Relaxed structures: F-43m BeTe(100) on I4/mmm K2HgO2(001)

2 cells of BeTe(100) on 2 of K2HgO2(001), with [001] along [1-10]; the film is strained by −3.4% and −3.4% in the plane and +2.8% along its normal. The learned potential PET-MAD placed the film on the substrate, for up to three pairs of terminations. DFT then relaxed up to 6 Å on each side of the interface, with the rest of the substrate held and the rest of the film rigid, and the same atoms of each slab alone.

The interface (14 Be, 6 Hg, 12 K, 12 O and 14 Te atoms), relaxed in r2SCAN+rVV10:
58
Lattice="3.856 3.856 0 -3.856 3.856 0 0 0 53.76" pbc="T T F"
K -1.921 1.931 7.364
K -1.921 5.787 7.364
O -3.848 3.859 7.785
O 0.008 3.859 7.785
Hg -3.852 3.859 9.759
Hg 0.004 3.859 9.759
O -0.005 3.855 11.73
O 3.851 3.855 11.73
K -1.928 1.928 12.115
K 1.928 1.928 12.115
K 0 0 14.354
K 0 3.856 14.354
O -1.928 1.928 14.745
O 1.928 1.928 14.745
Hg -1.928 1.928 16.732
Hg 1.928 1.928 16.732
O -1.928 1.928 18.718
O 1.928 1.928 18.718
K 0 0 19.109
K 0 3.856 19.109
K -1.928 1.928 21.349
K 1.928 1.928 21.349
O 0 0.001 21.559
O 0 3.857 22.109
Hg 0.001 7.706 23.528
Hg 0 3.854 24.061
O 0.001 7.697 25.466
O 0 3.847 26.099
K -1.93 5.774 26.147
K 1.933 5.772 26.146
Be 0.001 3.851 27.622
Te 0.001 1.845 28.902
Te 0.001 5.859 28.9
Be -1.926 5.78 30.355
Be 1.929 5.779 30.355
Te -1.931 3.851 31.804
Te 1.934 3.852 31.804
Be 0.001 3.851 33.239
Be 0.002 7.707 33.244
Te 0.002 1.923 34.69
Te 0.001 5.779 34.69
Be -1.926 5.779 36.141
Be 1.929 5.779 36.141
Te -1.927 3.851 37.592
Te 1.929 3.851 37.592
Be 0.001 3.851 39.043
Be 0.002 7.707 39.043
Te 0.002 1.923 40.494
Te 0.001 5.779 40.494
Be -1.926 5.779 41.946
Be 1.929 5.779 41.946
Te -1.925 3.827 43.403
Te 1.929 3.877 43.402
Be 0.003 3.851 44.939
Be 0 7.702 44.936
Be -1.929 1.934 45.474
Te 0.145 1.918 46.389
Te -0.145 5.777 46.397

The strained slab of F-43m BeTe(100) alone (14 Be and 14 Te atoms), relaxed in r2SCAN+rVV10:
28
Lattice="3.856 3.856 0 -3.856 3.856 0 0 0 30.72" pbc="T T F"
Te 0.057 1.763 6.564
Te 0.056 5.935 6.564
Be 0.418 3.849 7.278
Be -1.873 1.976 8.044
Be -1.872 5.72 8.045
Te 1.921 3.848 9.549
Te -1.904 3.847 9.585
Be -3.828 3.848 11.007
Be 0.006 3.848 11.015
Te 0.001 1.92 12.452
Te 0.001 5.776 12.452
Be -1.927 5.776 13.903
Be 1.929 5.776 13.903
Te -1.927 3.848 15.355
Te 1.929 3.848 15.355
Be 0.001 3.848 16.806
Be 0.001 7.704 16.806
Te 0.001 1.92 18.257
Te 0.001 5.776 18.257
Be -1.927 5.776 19.708
Be 1.929 5.776 19.708
Te -1.925 3.823 21.165
Te 1.929 3.873 21.164
Be 0.003 3.847 22.701
Be -0.001 7.699 22.698
Be -1.929 1.93 23.236
Te 0.145 1.915 24.152
Te -0.145 5.773 24.159

The interface (14 Be, 6 Hg, 12 K, 12 O and 14 Te atoms), relaxed in r2SCAN+rVV10:
58
Lattice="3.856 3.856 0 -3.856 3.856 0 0 0 56" pbc="T T F"
K -1.921 1.931 6.893
K -1.921 5.787 6.893
O -3.848 3.859 7.314
O 0.008 3.859 7.314
Hg -3.852 3.859 9.289
Hg 0.004 3.859 9.289
O -0.005 3.855 11.259
O 3.851 3.855 11.259
K -1.928 1.928 11.645
K 1.928 1.928 11.645
K 0 0 13.884
K 0 3.856 13.884
O -1.928 1.928 14.275
O 1.928 1.928 14.275
Hg -1.928 1.928 16.261
Hg 1.928 1.928 16.261
O -1.928 1.928 18.247
O 1.928 1.928 18.247
K 0 0 18.639
K 0 3.856 18.639
K -1.928 1.928 20.878
K 1.928 1.928 20.878
O 0.001 0 21.257
O 0 3.857 21.277
Hg -0.002 3.842 23.248
Hg -0.001 7.697 23.227
O -0.005 3.827 25.209
O -0.005 7.682 25.19
K -1.933 5.756 25.707
K 1.927 5.753 25.707
Te 0.015 7.651 28.366
Be -2.462 3.78 30.199
Be 2.494 3.78 30.199
Te -1.911 5.708 31.497
Te 1.944 5.708 31.497
Be 0.017 1.883 32.962
Be 0.017 5.675 32.964
Te 0.017 3.779 34.422
Te 0.017 7.635 34.387
Be -1.911 3.779 35.848
Be 1.945 3.779 35.848
Te -1.911 5.707 37.299
Te 1.945 5.707 37.299
Be 0.017 1.851 38.75
Be 0.017 5.707 38.75
Te 0.017 3.779 40.201
Te 0.017 7.635 40.201
Be -1.911 3.779 41.652
Be 1.945 3.779 41.652
Te -1.911 5.707 43.103
Te 1.945 5.707 43.103
Be -0.013 1.852 44.549
Be 0.045 5.706 44.55
Te 0.017 3.778 46.015
Te 0.016 7.635 46.01
Be 1.945 3.255 47.32
Be -1.915 4.296 47.319
Te -1.92 5.702 49.103

The strained slab of F-43m BeTe(100) alone (14 Be and 14 Te atoms), relaxed in r2SCAN+rVV10:
28
Lattice="3.856 3.856 0 -3.856 3.856 0 0 0 34.56" pbc="T T F"
Te 0.017 7.63 6.923
Be -2.419 3.776 8.697
Be 2.451 3.776 8.697
Te -1.912 5.704 10.026
Te 1.944 5.704 10.026
Be 0.016 1.874 11.492
Be 0.016 5.676 11.492
Te 0.016 3.775 12.943
Te 0.016 7.631 12.916
Be -1.912 3.774 14.371
Be 1.944 3.774 14.371
Te -1.912 5.702 15.823
Te 1.944 5.702 15.823
Be 0.016 1.846 17.274
Be 0.016 5.702 17.274
Te 0.016 3.774 18.725
Te 0.016 7.63 18.725
Be -1.912 3.774 20.176
Be 1.944 3.774 20.176
Te -1.912 5.702 21.627
Te 1.944 5.702 21.627
Be -0.014 1.847 23.073
Be 0.044 5.701 23.073
Te 0.015 3.773 24.538
Te 0.015 7.63 24.533
Be 1.944 3.25 25.844
Be -1.917 4.291 25.843
Te -1.921 5.697 27.627
